Relaxed structures: PdN2

One point defect at a time was put into PdN2: N interstitial; Li interstitial; H interstitial. The perfect cell has 48 atoms. Its lattice was held, and the atoms relaxed.

A neutral N interstitial in PdN2 (Pa-3), 48-atom cell, relaxed in r2SCAN:
49
Lattice="-5.0537 5.0537 5.0537 5.0537 5.0537 -5.0537 -5.0537 5.0537 -5.0537" pbc="T T T"
N 0.319 9.744 -7.948
Pd -2.533 10.089 -7.567
N -2.174 7.905 -7.25
N -0.377 10.427 -7.248
N 2.196 5.451 -5.388
N 0.344 7.868 -5.401
N -2.919 10.469 -5.407
N -4.687 12.978 -5.408
Pd 0.01 5.053 -5.053
Pd -2.532 7.591 -5.114
Pd -5.034 5.061 -5.048
Pd 2.54 7.5 -4.988
Pd -2.525 12.624 -5.03
Pd -0.065 9.983 -4.945
N 2.896 4.736 -4.672
N -5.372 7.205 -4.692
N -0.36 7.173 -4.702
N -2.224 9.758 -4.704
N -2.869 7.387 -3.016
N 0.369 4.686 -2.866
N -4.7 9.759 -2.865
N -2.872 12.319 -2.857
N 2.171 7.165 -2.802
N 0.334 9.716 -2.81
Pd -2.43 5.165 -2.711
Pd 0.011 2.531 -2.524
Pd -5.052 7.582 -2.519
Pd 0.015 7.561 -2.517
Pd -2.528 10.162 -2.532
Pd -5.054 12.632 -2.533
Pd -7.578 10.033 -2.448
N -2.134 8.051 -2.329
N -2.171 2.898 -2.155
N -0.332 5.397 -2.171
N -5.396 10.453 -2.158
N -7.213 7.849 -2.106
N -0.355 10.457 -2.14
N -2.979 5.971 -0.912
N 0.341 2.873 -0.353
N -7.915 10.439 -0.403
N -4.742 7.976 -0.336
Pd -2.454 7.755 -0.074
N -3.027 5.088 -0.045
Pd -0.033 5.051 0.015
N -0.356 7.239 0.342
N -7.212 9.731 0.317
N -5.398 7.268 0.382
N -2.127 4.451 0.596
N -2.864 7.211 2.149

A neutral N interstitial in PdN2 (Pa-3), 48-atom cell, relaxed in PBEsol:
49
Lattice="-4.8506 4.8506 4.8506 4.8506 4.8506 -4.8506 -4.8506 4.8506 -4.8506" pbc="T T T"
N 0.366 9.331 -7.643
Pd 0.005 7.278 -7.274
Pd -2.423 9.695 -7.262
N -2.047 7.635 -6.923
N -0.373 10.046 -6.895
N 2.068 5.24 -5.213
N 0.358 7.583 -5.208
N -2.859 10.077 -5.224
N -4.457 12.503 -5.221
Pd -2.434 7.284 -4.887
Pd -4.833 4.863 -4.832
Pd 2.439 7.207 -4.812
Pd -2.42 12.112 -4.845
Pd -0.099 9.584 -4.741
N -5.197 6.893 -4.467
N -0.388 6.852 -4.475
N -2.125 9.331 -4.483
N -5.211 11.777 -4.483
N 2.826 4.534 -4.444
N -2.774 7.006 -2.89
N 0.392 4.465 -2.8
N 2.061 6.865 -2.756
N -4.48 9.331 -2.792
N -2.789 11.788 -2.785
N 0.35 9.297 -2.724
Pd -2.338 4.913 -2.586
Pd -4.841 7.27 -2.416
Pd 0.01 7.264 -2.417
Pd -7.266 9.657 -2.358
Pd -2.433 9.738 -2.432
N -2.02 7.728 -2.155
N -0.349 5.221 -2.074
N -2.046 2.82 -2.049
N -6.887 7.596 -2.017
N -5.214 10.066 -2.043
N -0.382 10.078 -2.021
N -2.864 5.757 -0.905
N 0.362 2.793 -0.376
N -4.496 7.655 -0.362
N -7.635 10.064 -0.395
N -2.991 4.89 -0.032
Pd -0.034 4.852 0
Pd -2.354 7.431 -0.04
Pd -4.839 9.684 -0.006
N -6.877 9.296 0.316
N -5.207 6.914 0.391
N -2.003 4.281 0.566
N -2.77 6.898 2.028
Pd -4.841 7.275 2.425

A neutral Li interstitial in PdN2 (Pa-3), 48-atom cell, relaxed in r2SCAN:
{"group": "R3", "cell": {"a": 14.294, "c": 8.753}, "sites": [["Li", "3a", 0, 0, 0.9779], ["N", "3a", 0, 0, 0.1869], ["N", "3a", 0, 0, 0.3252], ["N", "9b", 0.0011, 0.5005, 0.1803], ["N", "9b", 0.0036, 0.5019, 0.3191], ["N", "9b", 0.0223, 0.7947, 0.2282], ["N", "9b", 0.0233, 0.2973, 0.2284], ["N", "9b", 0.0377, 0.8922, 0.8915], ["N", "9b", 0.0584, 0.6894, 0.9417], ["N", "9b", 0.0602, 0.1909, 0.9391], ["N", "9b", 0.1281, 0.4382, 0.9425], ["N", "9b", 0.1469, 0.0378, 0.601], ["N", "9b", 0.1928, 0.1307, 0.5564], ["Pd", "3a", 0, 0, 0.7225], ["Pd", "9b", 0.002, 0.501, 0.7494], ["Pd", "9b", 0.0833, 0.9162, 0.4156], ["Pd", "9b", 0.0838, 0.4169, 0.4178], ["Pd", "9b", 0.0845, 0.6674, 0.4173], ["Pd", "9b", 0.1752, 0.0877, 0.0882]]}

A neutral Li interstitial in PdN2 (Pa-3), 48-atom cell, relaxed in PBEsol:
{"group": "R3", "cell": {"a": 13.72, "c": 8.401}, "sites": [["Li", "3a", 0, 0, 0.9774], ["N", "3a", 0, 0, 0.1835], ["N", "3a", 0, 0, 0.334], ["N", "9b", 0, 0.5, 0.1735], ["N", "9b", 0.0026, 0.5014, 0.3259], ["N", "9b", 0.0245, 0.7994, 0.2258], ["N", "9b", 0.0252, 0.3015, 0.2249], ["N", "9b", 0.0329, 0.89, 0.8885], ["N", "9b", 0.0567, 0.6923, 0.9431], ["N", "9b", 0.0574, 0.1926, 0.9412], ["N", "9b", 0.133, 0.4403, 0.9441], ["N", "9b", 0.1438, 0.0333, 0.6036], ["N", "9b", 0.194, 0.1355, 0.5552], ["Pd", "3a", 0, 0, 0.7286], ["Pd", "9b", 0.0016, 0.5009, 0.7495], ["Pd", "9b", 0.0836, 0.667, 0.4165], ["Pd", "9b", 0.0837, 0.4168, 0.4169], ["Pd", "9b", 0.0837, 0.9162, 0.4164], ["Pd", "9b", 0.1729, 0.0866, 0.0877]]}

A neutral H interstitial in PdN2 (Pa-3), 48-atom cell, relaxed in r2SCAN:
49
Lattice="-5.0537 5.0537 5.0537 5.0537 5.0537 -5.0537 -5.0537 5.0537 -5.0537" pbc="T T T"
N -0.359 10.439 -7.253
N -2.154 7.91 -7.246
N 0.362 7.943 -5.41
N -2.871 10.414 -5.425
N -4.588 12.948 -5.408
Pd -0.042 5.076 -5.072
Pd -2.518 7.563 -5.069
Pd 2.537 7.553 -5.077
Pd -5.018 10.059 -5.081
Pd -2.527 12.606 -5.065
N -2.19 4.709 -4.706
N -0.341 7.232 -4.717
N -2.167 9.724 -4.719
N -5.241 12.224 -4.684
N -4.687 4.697 -2.886
N 0.356 4.683 -2.91
N -2.874 7.214 -2.868
N 2.162 7.205 -2.914
N -4.693 9.746 -2.893
N 0.364 9.742 -2.896
N -2.87 12.26 -2.869
Pd 2.536 5.025 -2.551
Pd -5.1 7.567 -2.587
Pd -2.52 5.044 -2.53
Pd 0.014 7.559 -2.548
Pd -2.515 10.077 -2.531
Pd -5.017 12.625 -2.523
N -2.161 2.857 -2.184
N -0.343 5.373 -2.199
N -7.249 7.912 -2.217
N -2.144 7.901 -2.187
N -5.409 10.45 -2.217
N -0.345 10.431 -2.194
N -4.964 7.994 -0.452
N 0.364 2.841 -0.402
N -2.847 5.394 -0.351
N -2.872 10.401 -0.363
N -7.942 10.455 -0.362
H -3.894 7.915 -0.327
Pd -5.051 5.08 -0.013
Pd -2.274 7.505 0.015
Pd 0.017 10.088 -0.02
N -0.338 2.148 0.311
N -2.157 4.667 0.334
N -5.569 7.198 0.345
N -2.141 9.73 0.335
N -2.844 7.216 2.144
Pd -2.519 5.039 2.503
Pd -5.049 7.555 2.464

A neutral H interstitial in PdN2 (Pa-3), 48-atom cell, relaxed in PBEsol:
49
Lattice="-4.8506 4.8506 4.8506 4.8506 4.8506 -4.8506 -4.8506 4.8506 -4.8506" pbc="T T T"
N -2.031 7.623 -6.914
N -0.372 10.051 -6.925
N 0.389 7.649 -5.225
N -2.782 10.038 -5.24
N -4.416 12.471 -5.236
Pd -0.052 4.879 -4.867
Pd 2.437 7.241 -4.873
Pd -2.416 7.259 -4.865
Pd -4.815 9.655 -4.871
Pd -2.438 12.098 -4.864
N -0.36 6.911 -4.485
N -2.043 9.305 -4.491
N -5.071 11.697 -4.463
N -4.466 4.466 -2.809
N 0.372 4.457 -2.828
N -2.793 6.885 -2.794
N 2.045 6.87 -2.829
N -4.474 9.309 -2.807
N 0.381 9.313 -2.818
N -2.779 11.729 -2.798
Pd -4.893 7.254 -2.484
Pd -2.418 4.836 -2.432
Pd 2.434 4.82 -2.448
Pd 0.01 7.253 -2.447
Pd -2.414 9.67 -2.43
Pd -4.814 12.112 -2.422
N -2.038 2.776 -2.067
N -0.359 5.191 -2.07
N -6.928 7.619 -2.089
N -2.031 7.614 -2.061
N -5.224 10.061 -2.084
N -0.361 10.052 -2.076
N -4.761 7.707 -0.475
N 0.388 2.758 -0.414
N -2.758 5.2 -0.377
N -2.791 10.02 -0.382
N -7.657 10.066 -0.391
H -3.709 7.782 -0.328
Pd -4.837 4.852 -0.019
Pd -2.218 7.195 0.014
Pd 0.012 9.682 -0.019
N -0.356 2.018 0.333
N -2.034 4.433 0.355
N -5.324 6.868 0.372
N -6.927 9.327 0.361
N -2.027 9.295 0.359
N -2.753 6.881 2.028
Pd -2.42 4.83 2.403
Pd -4.836 7.254 2.387
